Relaxed point defects in LiLaW2O8 (P-1)

Each is one defect in a periodic cell, named by the atoms that it adds and removes. Nearby atoms may have rearranged, and its site needn't be the most stable one. Unless it was free, the lattice is the bulk crystal's, which may come from another functional.

W in place of one O atom (La8Li8O63W17, charge +8), loosely relaxed in r2SCAN:
96
Lattice="7.2857 -7.3819 0.0282 -0.4685 -1.1221 -12.1465 10.3914 3.1647 -6.1139" pbc="T T T"
W 11.739 0.139 -18.116
O 15.49 -4.896 -17.206
O 11.986 -1.019 -16.7
O 7.368 -0.412 -15.625
O 13.573 -3.008 -15.421
La 9.744 -1.047 -15.292
La 14.246 -5.516 -15.096
O 10.502 -3.728 -14.992
O 9.481 1.358 -14.978
W 9.77 -4.536 -13.658
O 11.544 -0.681 -13.685
O 8.125 -3.932 -13.539
O 15.546 -4.395 -13.397
O 3.634 -0.482 -13.335
O 8.612 -1.321 -13.136
O 6.254 0.626 -12.981
W 8.85 -7.496 -12.776
O 7.152 -6.89 -12.534
Li 12.066 -2.291 -12.394
W 12.061 0.444 -12.365
O 3.39 -3.51 -12.223
O 10.406 -3.469 -12.238
W 15.488 -2.806 -12.176
Li 5.041 -2.53 -12.237
Li 8.346 0.46 -12.194
O 10.094 1.274 -12.174
O 10.08 -6 -12.053
W 4.731 0.419 -12.117
O 13.756 -2.994 -11.799
W 8.434 -2.481 -11.792
O 6.716 -2.687 -11.479
O 1.801 -1.164 -11.24
O 11.912 -0.747 -11.051
O 12.121 -5.392 -10.99
O 5.262 -5.3 -10.955
O 4.866 -0.833 -10.922
O 15.805 -4.348 -10.724
O 8.661 -4.226 -10.625
O 8.932 -1.446 -10.47
W 10.28 2.448 -10.535
Li 6.937 -8.141 -10.409
W 3.523 -4.868 -10.406
W 10.375 -4.834 -10.259
La 13.763 -4.102 -9.449
O 4.042 -3.487 -9.448
O 11.179 -3.5 -9.432
O 10.125 1.271 -9.256
La 6.657 -4.08 -9.184
O 7.22 -6.646 -9.096
O 10.173 -6.135 -9.13
O 7.106 0.9 -9.075
La 10.759 -1.125 -8.911
O 13.424 -1.704 -8.76
O 6.199 -1.774 -8.67
La 3.72 -1.162 -8.619
W 7.074 -7.804 -7.763
W 6.971 -0.35 -7.846
O 15.628 -3.6 -7.707
O 1.503 -1.107 -7.703
O 8.398 -3.678 -7.574
O 8.726 -0.92 -7.611
O 5.257 -4.769 -7.362
O 12.206 0.073 -7.354
O 12.719 -4.523 -7.29
O 5.123 0.082 -7.302
O 3.434 -2.532 -6.564
O 10.683 -2.382 -6.631
Li 8.897 -5.387 -6.353
Li 8.717 1.877 -6.428
O 7.206 -6.597 -6.263
W 15.849 -2.535 -6.329
W 8.949 -2.557 -6.246
O 7.165 0.831 -6.212
O 14.087 -1.9 -6.089
W 12.511 -5.735 -5.996
Li 5.252 -3.079 -5.985
Li 12.384 -2.977 -6.004
O 6.923 -1.834 -6.044
O 10.732 -5.886 -5.711
O 10.504 1.471 -5.648
O 8.842 -3.807 -4.951
O 1.728 -1.14 -4.973
O 8.974 -1.076 -4.872
O 5.597 -4.796 -4.743
O 12.999 -4.647 -4.627
O 5.363 0.04 -4.607
W 7.09 -0.666 -4.449
La 3.2 0.1 -3.756
O 7.92 -6.641 -3.595
La 7.287 -4.333 -3.26
O 6.789 -1.92 -3.268
O 3.902 -2.223 -2.979
O 9.657 -5.15 -2.17
W 3.776 -3.487 -1.805
O 5.53 -4.063 -1.528
O 1.822 -0.534 -1.534

W in place of one O atom (La8Li8O63W17, charge -2), loosely relaxed in r2SCAN:
96
Lattice="7.2857 -7.3819 0.0282 -0.4685 -1.1221 -12.1465 10.3914 3.1647 -6.1139" pbc="T T T"
O 15.287 -4.978 -17.054
O 12.003 -1.031 -16.533
W 13.818 -1.754 -16.429
O 7.227 -0.4 -15.589
La 9.841 -1.03 -15.43
O 10.359 -3.475 -15.116
O 13.368 -3.076 -15.076
La 14.092 -5.433 -14.975
O 9.414 1.229 -14.825
W 10.143 -4.701 -13.88
O 11.919 -5.328 -13.73
O 11.613 -0.802 -13.583
O 4.327 -0.647 -13.624
O 15.559 -4.3 -13.49
O 8.308 -4.259 -13.364
O 8.607 -1.519 -13.331
O 6.789 -6.803 -12.675
O 6.648 0.644 -12.714
W 4.893 0.518 -12.357
O 10.378 -3.516 -12.263
W 12.022 0.507 -12.302
Li 4.855 -2.304 -12.171
Li 8.461 0.133 -12.224
O 10.053 1.25 -12.163
Li 8.604 -7.292 -12.138
O 10.176 -6.117 -12.053
O 3.347 -3.522 -12.088
O 13.653 -2.631 -12.093
Li 11.798 -2.288 -12.096
W 8.406 -2.723 -12.006
W 1.348 -2.732 -11.85
O 6.654 -2.819 -11.642
O 12.26 -5.306 -10.988
O 4.752 -0.655 -10.997
O 5.195 -5.353 -10.92
O 11.777 -0.652 -10.946
O 15.721 -4.294 -10.675
O 9.001 -1.627 -10.692
O 1.897 -1.468 -10.667
O 8.636 -4.308 -10.609
W 10.175 2.508 -10.587
W 10.418 -4.899 -10.463
O 11.145 -3.444 -9.623
La 13.673 -4.052 -9.384
O 10.04 1.228 -9.38
La 6.55 -4.138 -9.323
O 4.103 -3.334 -9.308
O 10.235 -6.098 -9.193
O 7.271 -6.578 -9.036
La 3.578 -1.099 -8.89
O 7.019 0.942 -8.948
La 10.702 -1.159 -8.843
O 6.199 -1.74 -8.733
O 13.179 -1.821 -8.636
W 7.003 -7.839 -7.84
W 3.636 -4.68 -7.759
W 6.848 -0.361 -7.778
O 1.493 -1.184 -7.653
O 15.322 -3.754 -7.572
O 8.619 -0.955 -7.584
O 8.17 -3.705 -7.504
O 12.468 -4.651 -7.259
O 4.989 0 -7.25
O 12.095 -0.02 -7.16
O 3.444 -2.79 -6.62
O 10.53 -2.516 -6.58
W 5.157 -5.774 -6.252
O 7.209 -6.676 -6.226
W 8.78 -2.603 -6.197
W 15.896 -2.642 -6.245
Li 8.706 -5.468 -6.051
Li 12.376 -2.982 -6.058
O 7.023 0.801 -6.111
O 6.791 -1.813 -6.019
Li 8.631 1.902 -6.047
W 12.296 -5.824 -5.911
O 13.953 -1.904 -5.939
Li 5.268 -3.008 -5.813
O 10.542 -5.955 -5.573
O 10.445 1.417 -5.5
O 5.781 -4.587 -4.924
O 8.639 -3.805 -4.877
O 1.739 -1.133 -4.927
O 8.833 -1.079 -4.87
O 12.841 -4.707 -4.603
O 5.198 -0.06 -4.531
W 6.974 -0.655 -4.365
O 7.865 -6.655 -3.546
La 3.052 0.064 -3.253
O 6.754 -1.956 -3.201
La 7.323 -4.393 -2.864
O 3.738 -2.296 -2.774
O 9.875 -5.021 -2.573
W 3.524 -3.575 -1.581
O 5.299 -4.221 -1.524
O 1.97 -0.482 -1.13

W in place of one O atom (La8Li8O63W17, charge +3, atomic moments summing to 0.9 μB), loosely relaxed in r2SCAN:
96
Lattice="7.2857 -7.3819 0.0282 -0.4685 -1.1221 -12.1465 10.3914 3.1647 -6.1139" pbc="T T T"
O 15.32 -4.924 -17.048
O 11.904 -1.196 -16.679
W 13.639 -1.811 -16.629
O 7.251 -0.402 -15.613
La 9.73 -1.015 -15.489
O 10.425 -3.409 -15.141
O 13.558 -2.835 -15.066
La 14.121 -5.505 -14.946
O 9.433 1.334 -14.885
W 10.243 -4.635 -13.904
O 11.987 -5.262 -13.733
O 4.333 -0.583 -13.659
O 11.464 -0.613 -13.658
W 14.023 -1.503 -13.57
O 15.584 -4.201 -13.491
O 8.375 -4.23 -13.372
O 8.592 -1.471 -13.331
O 6.664 0.644 -12.729
O 6.84 -6.786 -12.634
O 10.411 -3.482 -12.284
Li 4.921 -2.334 -12.271
W 4.916 0.511 -12.343
W 11.851 0.499 -12.309
O 10.028 1.251 -12.172
Li 8.651 -7.22 -12.125
O 10.223 -6.1 -12.057
O 3.335 -3.559 -12.108
O 13.669 -2.652 -12.056
Li 8.408 0.131 -12.079
W 1.311 -2.705 -11.978
W 8.452 -2.698 -12.043
O 6.703 -2.851 -11.646
Li 11.828 -2.512 -11.595
O 12.299 -5.309 -11.01
O 4.769 -0.694 -11.025
O 11.743 -0.662 -10.975
O 5.098 -5.33 -10.924
O 15.735 -4.265 -10.717
O 9.03 -1.64 -10.692
O 8.683 -4.324 -10.612
O 1.889 -1.648 -10.645
W 10.441 -4.919 -10.474
W 10.23 2.526 -10.524
O 11.222 -3.432 -9.702
La 6.623 -4.088 -9.417
O 10.004 1.241 -9.357
La 13.68 -4.176 -9.317
O 3.95 -3.629 -9.27
O 10.306 -6.116 -9.2
O 7.27 -6.537 -9.063
O 6.977 0.853 -8.972
La 3.593 -1.135 -8.925
La 10.621 -1.205 -8.801
O 6.064 -1.816 -8.717
O 13.282 -1.785 -8.733
W 7.034 -7.797 -7.874
W 6.78 -0.429 -7.783
O 1.501 -1.071 -7.615
O 8.541 -1.031 -7.622
O 8.124 -3.762 -7.52
O 15.377 -3.702 -7.549
O 12.151 0.025 -7.275
O 12.465 -4.652 -7.243
O 4.941 -0.029 -7.247
O 3.413 -2.901 -6.599
O 10.466 -2.53 -6.623
O 7.222 -6.631 -6.2
Li 8.797 -5.479 -6.166
W 8.717 -2.654 -6.213
W 15.967 -2.627 -6.232
O 7.007 0.756 -6.145
Li 8.592 1.901 -6.149
W 5.292 -5.833 -6.036
Li 12.229 -3.045 -6.003
O 6.749 -1.855 -6.005
W 12.318 -5.843 -5.909
O 13.865 -1.949 -5.861
O 10.425 1.436 -5.609
O 10.569 -5.957 -5.532
Li 5.116 -2.785 -5.433
O 5.745 -4.57 -4.851
O 8.607 -3.842 -4.889
O 1.699 -1.128 -4.919
O 8.814 -1.1 -4.906
O 12.889 -4.752 -4.59
O 5.202 -0.106 -4.55
W 6.979 -0.67 -4.379
O 7.832 -6.65 -3.456
La 3.109 0.172 -3.302
O 6.756 -1.964 -3.205
O 3.793 -2.294 -2.95
La 7.456 -4.314 -2.765
O 9.938 -4.938 -2.595
W 3.556 -3.53 -1.738
O 5.287 -4.174 -1.453
O 1.958 -0.403 -1.155

W in place of one O atom (La8Li8O63W17, charge +1, atomic moments summing to 1 μB), loosely relaxed in r2SCAN:
96
Lattice="7.2857 -7.3819 0.0282 -0.4685 -1.1221 -12.1465 10.3914 3.1647 -6.1139" pbc="T T T"
O 15.292 -4.927 -17.084
W 13.693 -1.766 -16.605
O 11.935 -1.177 -16.633
O 7.257 -0.377 -15.625
La 9.769 -1.008 -15.452
O 10.403 -3.421 -15.107
O 13.684 -2.895 -15.005
La 14.115 -5.438 -14.947
O 9.413 1.296 -14.846
W 10.2 -4.669 -13.891
O 11.96 -5.279 -13.728
O 4.318 -0.606 -13.661
W 14.074 -1.552 -13.561
O 11.498 -0.69 -13.553
O 15.584 -4.288 -13.419
O 8.346 -4.248 -13.37
O 8.58 -1.499 -13.324
O 6.777 -6.772 -12.688
O 6.64 0.632 -12.724
W 4.89 0.497 -12.353
O 10.387 -3.517 -12.256
W 11.979 0.509 -12.261
Li 8.585 -7.204 -12.169
O 3.32 -3.533 -12.156
Li 4.896 -2.35 -12.248
Li 8.435 0.15 -12.172
O 10.192 -6.124 -12.078
O 10.052 1.264 -12.146
W 1.318 -2.715 -11.965
W 8.421 -2.727 -12.032
O 13.634 -2.637 -11.986
Li 11.75 -2.318 -11.92
O 6.675 -2.85 -11.628
O 5.125 -5.317 -10.955
O 12.257 -5.329 -11.001
O 4.747 -0.705 -11.026
O 11.772 -0.638 -10.914
O 15.728 -4.285 -10.653
O 9.021 -1.677 -10.688
O 8.636 -4.365 -10.624
O 1.918 -1.651 -10.643
W 10.408 -4.939 -10.465
W 10.186 2.513 -10.541
O 11.139 -3.487 -9.625
La 6.597 -4.127 -9.36
La 13.643 -4.11 -9.387
O 10.049 1.232 -9.349
O 10.26 -6.172 -9.224
O 4.048 -3.626 -9.14
O 7.233 -6.559 -9.019
O 6.982 0.895 -8.979
La 3.607 -1.181 -8.898
La 10.642 -1.194 -8.823
O 6.117 -1.787 -8.719
O 13.214 -1.786 -8.737
W 7.022 -7.827 -7.823
W 6.806 -0.387 -7.791
O 15.336 -3.689 -7.604
O 1.503 -1.13 -7.627
O 8.571 -0.977 -7.608
O 8.15 -3.706 -7.518
O 12.471 -4.64 -7.261
O 4.959 -0.012 -7.253
O 12.116 0.013 -7.24
O 10.508 -2.504 -6.609
O 3.441 -2.849 -6.541
W 15.892 -2.621 -6.271
O 7.225 -6.641 -6.205
W 8.76 -2.613 -6.204
W 5.229 -5.797 -6.099
Li 8.763 -5.472 -6.099
Li 12.318 -2.993 -6.066
O 7.014 0.789 -6.147
Li 8.613 1.893 -6.082
O 13.91 -1.892 -6.021
O 6.779 -1.827 -6
W 12.319 -5.818 -5.918
Li 5.256 -2.984 -5.648
O 10.435 1.437 -5.561
O 10.569 -5.946 -5.55
O 8.647 -3.815 -4.893
O 1.727 -1.12 -4.933
O 8.834 -1.075 -4.895
O 5.804 -4.602 -4.798
O 12.883 -4.711 -4.609
O 5.214 -0.06 -4.536
W 6.978 -0.652 -4.37
O 7.865 -6.663 -3.503
La 3.085 0.131 -3.309
O 6.781 -1.929 -3.182
O 3.728 -2.276 -2.89
La 7.379 -4.359 -2.842
O 9.922 -4.963 -2.607
W 3.539 -3.56 -1.712
O 5.3 -4.142 -1.532
O 1.933 -0.405 -1.143

W in place of one O atom (La8Li8O63W17, charge +5, atomic moments summing to 0.9 μB), loosely relaxed in r2SCAN:
96
Lattice="7.2857 -7.3819 0.0282 -0.4685 -1.1221 -12.1465 10.3914 3.1647 -6.1139" pbc="T T T"
W 11.649 0.175 -18.104
O 15.422 -4.85 -17.033
O 11.956 -1.035 -16.678
W 13.838 -1.727 -16.53
O 7.309 -0.338 -15.63
O 13.546 -2.976 -15.349
La 9.737 -0.985 -15.325
O 10.346 -3.469 -15.199
La 14.09 -5.454 -14.887
O 9.473 1.401 -14.927
W 10.107 -4.514 -13.843
O 11.508 -0.594 -13.702
O 11.766 -5.354 -13.615
O 15.57 -4.274 -13.383
O 8.301 -4.149 -13.335
O 8.513 -1.414 -13.275
O 3.668 -0.548 -13.269
W 8.988 -7.454 -12.801
O 6.474 0.736 -12.56
O 7.055 -6.929 -12.506
W 12.07 0.466 -12.37
O 10.439 -3.452 -12.316
O 3.339 -3.482 -12.207
W 4.753 0.622 -12.151
O 10.099 1.293 -12.156
W 8.392 -2.613 -11.957
Li 12.073 -2.42 -11.984
Li 4.866 -2.299 -12.01
Li 8.419 0.246 -11.952
O 9.841 -6.122 -11.788
O 13.864 -2.939 -11.667
O 6.674 -2.712 -11.516
O 1.718 -1.304 -11.178
O 11.935 -0.708 -11.031
O 5.251 -5.303 -10.912
O 4.716 -0.5 -10.792
O 15.854 -4.341 -10.668
O 9.051 -1.515 -10.691
O 8.735 -4.157 -10.518
W 10.323 2.449 -10.5
Li 6.99 -8.168 -10.434
W 10.443 -4.885 -10.344
O 11.512 -3.532 -9.827
O 4.061 -3.454 -9.543
La 13.885 -4.06 -9.321
O 10.158 1.202 -9.284
La 6.64 -4.07 -9.24
O 7.262 -6.605 -9.057
O 10.44 -6.03 -9.05
La 10.761 -1.217 -8.951
O 7.081 0.904 -9.046
O 6.171 -1.763 -8.671
O 13.38 -1.751 -8.672
La 3.685 -1.15 -8.67
W 6.942 -0.354 -7.821
W 7.057 -7.779 -7.745
O 1.51 -1.046 -7.656
O 8.691 -0.963 -7.653
O 8.326 -3.702 -7.518
O 15.537 -3.661 -7.521
O 5.329 -4.675 -7.261
O 12.622 -4.537 -7.263
O 12.159 0.029 -7.329
O 5.089 0.064 -7.265
O 3.44 -2.535 -6.582
O 10.642 -2.437 -6.646
O 7.231 -6.588 -6.189
Li 8.854 -5.395 -6.22
W 8.905 -2.565 -6.229
O 7.127 0.83 -6.195
Li 8.608 1.976 -6.207
W 5.202 -5.891 -5.963
W 12.457 -5.748 -5.961
Li 5.28 -3.017 -6.001
Li 12.433 -2.922 -6.048
O 6.895 -1.813 -6.03
O 14.076 -1.806 -6.018
O 10.691 -5.899 -5.614
O 10.399 1.417 -5.58
O 1.762 -1.122 -4.958
O 8.796 -3.773 -4.9
O 8.943 -1.028 -4.907
O 5.736 -4.778 -4.628
O 12.999 -4.68 -4.604
O 5.337 -0.002 -4.582
W 7.091 -0.636 -4.419
La 3.219 0.048 -3.624
O 7.942 -6.654 -3.519
O 6.869 -1.89 -3.215
La 7.413 -4.284 -3.007
O 3.89 -2.275 -2.902
O 9.757 -5.109 -2.231
W 3.742 -3.526 -1.698
O 5.501 -4.116 -1.489
O 1.786 -0.594 -1.443
W 5.643 -5.711 -0.11

W in place of one O atom (La8Li8O63W17, charge +7, atomic moments summing to 1 μB), loosely relaxed in r2SCAN:
96
Lattice="7.2857 -7.3819 0.0282 -0.4685 -1.1221 -12.1465 10.3914 3.1647 -6.1139" pbc="T T T"
W 11.706 0.204 -18.166
O 15.514 -4.896 -17.184
O 12.003 -1.015 -16.723
O 7.364 -0.406 -15.633
O 13.558 -3.004 -15.44
La 9.771 -1.037 -15.352
La 14.245 -5.497 -15.119
O 10.534 -3.651 -15.018
O 9.481 1.358 -14.959
W 9.792 -4.494 -13.698
O 11.537 -0.661 -13.683
O 8.132 -3.912 -13.56
O 15.545 -4.384 -13.396
O 3.693 -0.445 -13.343
O 8.624 -1.306 -13.16
O 6.294 0.668 -12.987
W 8.881 -7.43 -12.738
O 7.166 -6.888 -12.541
Li 12.065 -2.28 -12.385
W 12.064 0.456 -12.361
O 3.408 -3.571 -12.235
O 10.405 -3.434 -12.236
Li 5.003 -2.519 -12.177
Li 8.346 0.473 -12.243
O 10.093 1.285 -12.173
O 10.141 -5.939 -12.093
W 4.768 0.453 -12.129
O 13.765 -2.974 -11.788
W 8.447 -2.464 -11.814
O 6.726 -2.682 -11.503
O 1.864 -1.265 -11.222
O 12.151 -5.362 -10.99
O 5.238 -5.298 -10.977
O 11.913 -0.735 -11.046
O 4.903 -0.802 -10.93
O 15.807 -4.347 -10.717
O 8.664 -4.223 -10.641
O 8.947 -1.439 -10.486
W 10.281 2.445 -10.523
Li 6.974 -8.169 -10.423
W 3.48 -4.848 -10.42
W 10.383 -4.819 -10.285
O 4.053 -3.486 -9.455
La 13.764 -4.109 -9.425
O 11.18 -3.49 -9.439
O 10.111 1.257 -9.255
O 10.181 -6.134 -9.171
La 6.64 -4.086 -9.218
O 7.218 -6.639 -9.092
O 7.085 0.89 -9.065
La 10.764 -1.127 -8.891
O 13.427 -1.734 -8.773
O 6.18 -1.785 -8.677
La 3.698 -1.165 -8.664
W 7.069 -7.799 -7.758
W 6.943 -0.364 -7.841
O 15.621 -3.64 -7.684
O 1.506 -1.089 -7.69
O 8.359 -3.693 -7.574
O 8.7 -0.939 -7.621
O 5.266 -4.763 -7.353
O 12.228 0.024 -7.353
O 12.681 -4.553 -7.28
O 5.091 0.065 -7.296
O 3.431 -2.53 -6.577
O 10.653 -2.411 -6.634
Li 8.701 1.879 -6.409
O 7.205 -6.595 -6.25
Li 8.876 -5.402 -6.326
W 8.918 -2.571 -6.251
W 15.822 -2.542 -6.318
O 7.14 0.817 -6.207
O 14.066 -1.957 -6.082
W 5.108 -5.96 -6.049
W 12.468 -5.761 -5.978
Li 5.247 -3.066 -5.985
Li 12.359 -2.995 -5.988
O 6.899 -1.835 -6.043
O 10.699 -5.904 -5.674
O 10.469 1.46 -5.623
O 8.805 -3.816 -4.952
O 1.727 -1.139 -4.953
O 8.955 -1.088 -4.879
O 5.619 -4.793 -4.731
O 12.985 -4.661 -4.622
O 5.343 0.025 -4.585
W 7.077 -0.666 -4.441
La 3.183 0.094 -3.656
O 7.918 -6.658 -3.557
O 6.784 -1.926 -3.263
La 7.31 -4.343 -3.208
O 3.903 -2.251 -2.999
O 9.735 -5.091 -2.218
W 3.758 -3.502 -1.812
O 5.516 -4.104 -1.534
O 1.926 -0.626 -1.465

W in place of one O atom (La8Li8O63W17, charge -1, atomic moments summing to 0.9 μB), loosely relaxed in r2SCAN:
96
Lattice="7.2857 -7.3819 0.0282 -0.4685 -1.1221 -12.1465 10.3914 3.1647 -6.1139" pbc="T T T"
O 15.287 -4.978 -17.058
O 11.994 -1.037 -16.538
W 13.807 -1.753 -16.429
O 7.23 -0.404 -15.59
La 9.833 -1.033 -15.451
O 10.348 -3.475 -15.121
O 13.377 -3.071 -15.068
La 14.081 -5.438 -14.968
O 9.417 1.243 -14.837
W 10.148 -4.7 -13.884
O 11.918 -5.309 -13.724
O 11.599 -0.774 -13.578
O 4.322 -0.626 -13.628
O 15.57 -4.298 -13.5
O 8.313 -4.261 -13.363
O 8.605 -1.513 -13.331
O 6.778 -6.798 -12.674
O 6.637 0.646 -12.718
O 10.38 -3.516 -12.265
W 4.885 0.516 -12.348
W 12.022 0.499 -12.287
Li 4.862 -2.311 -12.184
Li 8.451 0.142 -12.227
O 10.053 1.244 -12.166
Li 8.594 -7.287 -12.126
O 10.174 -6.12 -12.052
O 3.348 -3.522 -12.09
O 13.66 -2.637 -12.081
Li 11.8 -2.295 -12.104
W 8.413 -2.721 -12.018
W 1.353 -2.726 -11.854
O 6.663 -2.818 -11.645
O 12.253 -5.305 -10.992
O 4.758 -0.658 -10.999
O 5.189 -5.355 -10.902
O 11.786 -0.664 -10.944
O 15.721 -4.303 -10.671
O 9.005 -1.652 -10.688
O 1.9 -1.476 -10.664
O 8.633 -4.33 -10.619
W 10.169 2.503 -10.593
W 10.409 -4.902 -10.461
O 11.136 -3.459 -9.614
La 13.665 -4.059 -9.388
O 10.05 1.224 -9.385
La 6.561 -4.122 -9.331
O 4.1 -3.343 -9.299
O 10.245 -6.101 -9.192
O 7.27 -6.582 -9.037
La 3.589 -1.103 -8.881
O 7.012 0.947 -8.948
La 10.695 -1.165 -8.83
O 6.197 -1.735 -8.732
O 13.192 -1.809 -8.642
W 7.015 -7.847 -7.844
W 6.849 -0.358 -7.777
W 3.647 -4.683 -7.742
O 15.322 -3.729 -7.576
O 1.498 -1.174 -7.65
O 8.617 -0.948 -7.584
O 8.169 -3.696 -7.509
O 12.469 -4.645 -7.254
O 4.99 -0.001 -7.245
O 12.1 -0.015 -7.166
O 3.44 -2.798 -6.604
O 10.525 -2.514 -6.584
W 5.159 -5.777 -6.253
O 7.214 -6.68 -6.237
W 8.776 -2.605 -6.193
W 15.887 -2.642 -6.236
Li 8.714 -5.473 -6.055
O 7.022 0.801 -6.111
Li 8.634 1.895 -6.052
Li 12.368 -2.979 -6.045
O 6.79 -1.814 -6.016
W 12.3 -5.822 -5.912
O 13.95 -1.9 -5.939
Li 5.269 -3.007 -5.799
O 10.547 -5.958 -5.568
O 10.451 1.425 -5.501
O 5.783 -4.595 -4.922
O 8.641 -3.807 -4.88
O 1.743 -1.141 -4.939
O 8.832 -1.077 -4.876
O 12.843 -4.715 -4.598
O 5.198 -0.067 -4.529
W 6.97 -0.656 -4.364
O 7.864 -6.666 -3.554
La 3.053 0.068 -3.264
O 6.765 -1.958 -3.199
La 7.318 -4.396 -2.868
O 3.728 -2.295 -2.78
O 9.883 -5.01 -2.583
W 3.527 -3.573 -1.584
O 5.301 -4.196 -1.512
O 1.967 -0.479 -1.128

W in place of one Li atom (La8Li7O64W17, charge +5), loosely relaxed in r2SCAN:
96
Lattice="7.2857 -7.3819 0.0282 -0.4685 -1.1221 -12.1465 10.3914 3.1647 -6.1139" pbc="T T T"
W 11.629 0.138 -18.165
O 15.291 -4.939 -17.064
O 11.911 -1.041 -16.723
W 13.806 -1.728 -16.522
O 7.261 -0.381 -15.63
O 13.455 -2.996 -15.379
La 9.695 -0.978 -15.343
O 10.31 -3.529 -15.077
La 14.052 -5.509 -14.883
O 9.282 1.338 -14.844
W 10.127 -4.594 -13.729
O 11.453 -0.664 -13.661
O 11.756 -5.474 -13.644
O 15.462 -4.269 -13.365
O 8.292 -4.271 -13.265
O 8.506 -1.534 -13.31
O 3.693 -0.601 -13.225
O 6.471 0.403 -12.731
W 8.839 -7.453 -12.621
O 7.095 -6.927 -12.449
W 11.99 0.48 -12.367
Li 12.046 -2.295 -12.265
O 3.326 -3.568 -12.22
O 10.449 -3.508 -12.239
W 4.802 0.465 -12.151
Li 4.817 -2.368 -12.051
O 10.024 1.266 -12.137
W 8.325 -2.692 -11.966
Li 8.419 0.144 -12.047
O 9.945 -6.19 -11.757
O 13.789 -2.881 -11.668
O 6.608 -2.784 -11.554
O 1.778 -1.3 -11.199
O 11.878 -0.696 -11.027
O 12.109 -5.376 -10.936
O 5.19 -5.34 -10.894
O 4.725 -0.701 -10.817
O 8.962 -1.582 -10.697
O 15.758 -4.324 -10.648
O 8.651 -4.233 -10.519
W 10.236 2.476 -10.531
W 10.354 -4.855 -10.2
O 3.968 -3.485 -9.485
La 13.718 -4.108 -9.398
O 11.172 -3.47 -9.442
O 10.083 1.252 -9.284
La 6.579 -4.085 -9.202
O 7.125 -6.542 -8.997
O 10.183 -6.057 -8.959
La 10.649 -1.141 -8.962
O 7.022 0.877 -9.033
O 13.369 -1.77 -8.705
La 3.602 -1.142 -8.664
O 6.098 -1.787 -8.644
W 6.939 -7.808 -7.802
W 6.869 -0.372 -7.808
O 1.393 -1.096 -7.707
O 15.573 -3.687 -7.559
O 8.623 -0.968 -7.633
O 8.296 -3.703 -7.524
O 12.154 0.046 -7.397
O 5.266 -4.663 -7.253
O 5.018 0.049 -7.257
O 12.601 -4.571 -7.246
O 3.361 -2.515 -6.59
O 10.599 -2.4 -6.624
O 7.145 -6.636 -6.189
Li 8.784 -5.45 -6.248
W 8.867 -2.577 -6.22
W 15.872 -2.62 -6.186
O 7.063 0.799 -6.178
Li 8.578 1.906 -6.206
Li 12.357 -2.961 -6.077
W 5.137 -5.886 -5.959
Li 5.207 -3.015 -5.996
O 14.049 -1.91 -6.042
O 6.844 -1.847 -6.008
W 12.403 -5.773 -5.937
O 10.392 1.371 -5.701
O 10.635 -5.912 -5.598
O 1.694 -1.108 -4.969
O 8.777 -3.799 -4.903
O 8.893 -1.05 -4.891
O 5.706 -4.774 -4.633
O 12.94 -4.702 -4.587
O 5.277 -0.029 -4.56
W 7.027 -0.675 -4.401
La 3.143 0.052 -3.593
O 7.886 -6.64 -3.55
O 6.824 -1.922 -3.185
La 7.395 -4.304 -3.022
O 3.891 -2.295 -2.943
O 9.691 -5.248 -2.084
W 3.757 -3.557 -1.756
O 5.489 -4.156 -1.494
O 1.818 -0.534 -1.446
